Relaxed surfaces of MgC2S2O6F6 (R-3)

Miller indices refer to the conventional cell with roughly a = 5.1 Å, c = 31.9 Å. A slab's termination, or an adsorbate's site, needn't be the most stable one. Unless it was free, the lattice is the bulk crystal's, which may come from another functional.

A (01-12) slab (6 C, 18 F, 3 Mg, 18 O and 6 S atoms), relaxed in r2SCAN+rVV10:
51
Lattice="4.9416 0 0 0 10.5361 0 0 0 26.2031" pbc="T T F"
S 2.547 6.976 7.173
O 3.851 7.667 7.348
F 1.349 1.553 7.429
F 2.968 5.439 7.579
O 0.635 10.053 7.86
C 0.538 0.692 7.97
O 1.671 7.295 8.327
F 4.553 1.325 8.627
Mg 0.018 8.213 8.915
O 3.396 9.394 9.641
F 0.742 4.027 9.68
O 4.402 6.668 10.137
F 1.996 1.354 10.354
F 3.7 3.791 10.526
O 1.113 9.112 10.471
C 0.004 4.188 10.772
S 2.506 9.374 10.786
C 2.494 0.591 11.34
S 0.001 5.959 11.281
F 3.731 0.992 11.609
O 1.397 6.246 11.56
F 0.511 3.451 11.76
O 3.018 8.652 11.936
F 1.734 0.729 12.418
O 4.087 5.973 12.456
Mg 2.471 7.06 13.102
O 0.855 8.146 13.747
F 3.208 2.854 13.785
O 1.923 5.467 14.268
F 4.43 0.132 14.443
F 1.211 2.591 14.594
O 3.544 7.874 14.643
C 2.447 2.992 14.863
S 4.94 8.16 14.922
S 2.436 4.745 15.417
C 4.938 9.931 15.432
O 3.829 5.007 15.732
F 1.242 10.329 15.677
F 2.945 2.229 15.849
O 0.54 7.451 16.066
F 4.2 10.092 16.523
O 1.545 4.725 16.562
Mg 4.924 5.906 17.288
F 0.388 2.258 17.576
O 3.27 6.824 17.876
C 4.404 2.891 18.234
O 4.306 4.066 18.343
F 1.974 8.68 18.624
F 3.593 2.03 18.774
O 1.091 6.452 18.856
S 2.394 7.143 19.03

A (0001) slab (4 C, 12 F, 2 Mg, 12 O and 4 S atoms), relaxed in r2SCAN+rVV10:
34
Lattice="4.9416 0 0 -2.4708 4.2796 0 0 0 32.1756" pbc="T T F"
F 3.692 0.085 7.155
F 0.699 1.04 7.155
F 3.022 3.154 7.155
C 0 0 7.599
S 0 0 9.442
O -0.55 1.297 9.795
O 1.623 3.154 9.795
O -1.072 4.108 9.795
Mg 0 2.853 11.014
O 3.02 0.129 12.234
O 1.072 1.6 12.234
O 3.32 2.551 12.234
S 2.471 1.427 12.587
C 2.471 1.427 14.43
F 1.739 0.409 14.872
F 3.718 1.301 14.872
F 1.956 2.569 14.872
F 0.515 1.71 17.304
F -1.247 2.978 17.304
F 0.732 3.871 17.304
C 0 2.853 17.746
S 0 2.853 19.588
O -0.85 1.729 19.941
O 1.398 2.679 19.941
O -0.549 4.151 19.941
Mg 2.471 1.427 21.162
O 3.543 0.172 22.381
O 0.848 1.125 22.381
O 3.021 2.983 22.381
S 0 0 22.734
C 0 0 24.577
F -0.551 1.125 25.021
F 1.772 3.24 25.021
F -1.221 4.194 25.021

A (2-1-16) slab (10 C, 30 F, 5 Mg, 30 O and 10 S atoms), relaxed in r2SCAN+rVV10:
85
Lattice="8.5591 0 0 2.853 11.2822 0 0 0 24.6563" pbc="T T F"
S 7.004 0.597 7.048
O 8.649 11.05 7.314
F 6.434 2.064 7.527
O 3.16 8.646 7.464
O 8.36 8.319 7.732
O 5.575 8.924 7.749
F 1.85 3.192 7.795
F 9.51 6.457 7.944
F 4.006 3.324 7.974
C 8.421 7.156 7.955
O 8.026 0.359 8.083
Mg 7.15 10.091 8.068
F 7.41 6.389 8.237
O 3.153 0.497 8.253
S 4.244 8.806 8.376
F 4.514 6.198 8.468
C 2.881 3.09 8.628
C 4.354 7.217 9.308
S 2.906 1.399 9.371
O 4.081 9.774 9.458
F 2.741 3.983 9.607
O 1.589 1.285 9.969
F 6.125 4.236 10.038
F 3.221 7.04 9.992
O 7.415 9.763 10.013
Mg 11.383 11.28 9.987
F 8.283 4.332 10.238
F 5.376 7.237 10.167
O 9.838 9.897 10.206
O 4.004 1.44 10.324
O 7.337 1.564 10.602
F 8.677 7.25 10.79
C 7.138 4.15 10.893
S 8.57 9.843 10.901
S 7.138 2.492 11.699
C 8.563 8.2 11.728
F 7.01 5.093 11.823
O 8.414 10.796 11.981
O 3.181 10.883 12.007
F 1.826 5.337 12.091
Mg 4.28 1.082 12.328
O 5.821 2.416 12.311
F 3.987 5.416 12.272
O 5.591 11.031 12.345
F 7.425 8.031 12.384
O 8.231 2.563 12.649
F 9.586 8.11 12.565
O 2.998 2.65 12.675
F 4.402 8.353 12.833
C 2.849 5.246 12.928
S 4.274 10.954 12.958
S 2.842 3.603 13.755
C 4.275 9.297 13.764
F 2.735 6.197 13.866
O 1.222 0.6 14.054
O 4.555 0.725 14.333
F 3.129 9.115 14.418
O 1.574 3.55 14.451
F 6.036 6.21 14.489
O 3.997 3.684 14.643
F 5.288 9.211 14.618
O 6.97 0.88 14.688
Mg 8.588 2.167 14.67
F 8.191 6.406 14.664
F 8.671 9.463 15.049
O 7.331 3.673 15.198
S 5.653 0.766 15.286
C 7.058 6.229 15.348
C 8.531 10.357 16.029
F 6.898 7.249 16.188
S 7.168 4.64 16.28
O 5.406 1.668 16.403
F 4.002 7.058 16.419
O 0.533 1.806 16.573
Mg 4.263 3.356 16.588
C 2.991 6.29 16.701
F 1.902 6.99 16.712
F 7.406 10.123 16.683
O 5.837 4.523 16.907
O 3.052 5.128 16.925
F 9.562 10.255 16.861
F 2.125 0.1 17.129
O 8.252 4.801 17.193
O 2.764 2.397 17.343
S 1.555 1.567 17.608

A (0001) slab (6 C, 18 F, 3 Mg, 18 O and 6 S atoms), relaxed in r2SCAN+rVV10 with the first 17 atoms held:
51
Lattice="4.9416 0 0 -2.4708 4.2796 0 0 0 42.3181" pbc="T T F"
F 0.515 1.71 17.302
F -1.247 2.979 17.302
F 0.733 3.87 17.302
C 0 2.853 17.745
S 0 2.853 19.587
O -0.849 1.728 19.94
O 1.398 2.68 19.94
O -0.549 4.151 19.94
Mg 2.471 1.427 21.159
O 3.543 0.173 22.378
O 0.849 1.125 22.378
O 3.02 2.982 22.378
S 0 0 22.731
C 0 0 24.573
F -0.515 1.143 25.016
F 1.738 3.262 25.016
F -1.223 4.154 25.016
F 3.692 0.085 7.155
F 0.699 1.04 7.155
F 3.022 3.154 7.155
C 0 0 7.599
S 0 0 9.442
O -0.55 1.297 9.795
O 1.623 3.154 9.795
O -1.072 4.108 9.795
Mg 0 2.853 11.014
O 3.02 0.129 12.234
O 1.072 1.6 12.234
O 3.32 2.551 12.234
S 2.471 1.427 12.587
C 2.471 1.427 14.43
F 1.739 0.409 14.872
F 3.718 1.301 14.872
F 1.956 2.569 14.872
F 2.986 0.284 27.446
F 1.223 1.552 27.446
F 3.203 2.444 27.446
C 2.471 1.427 27.888
S 2.471 1.427 29.731
O 1.621 0.302 30.084
O 3.869 1.253 30.084
O 1.922 2.724 30.084
Mg 0 0 31.304
O 0.55 1.556 32.523
O -1.398 3.025 32.523
O 0.848 3.978 32.523
S 0 2.853 32.876
C 0 2.853 34.719
F -0.699 1.813 35.163
F 1.25 2.768 35.163
F -0.551 3.978 35.163
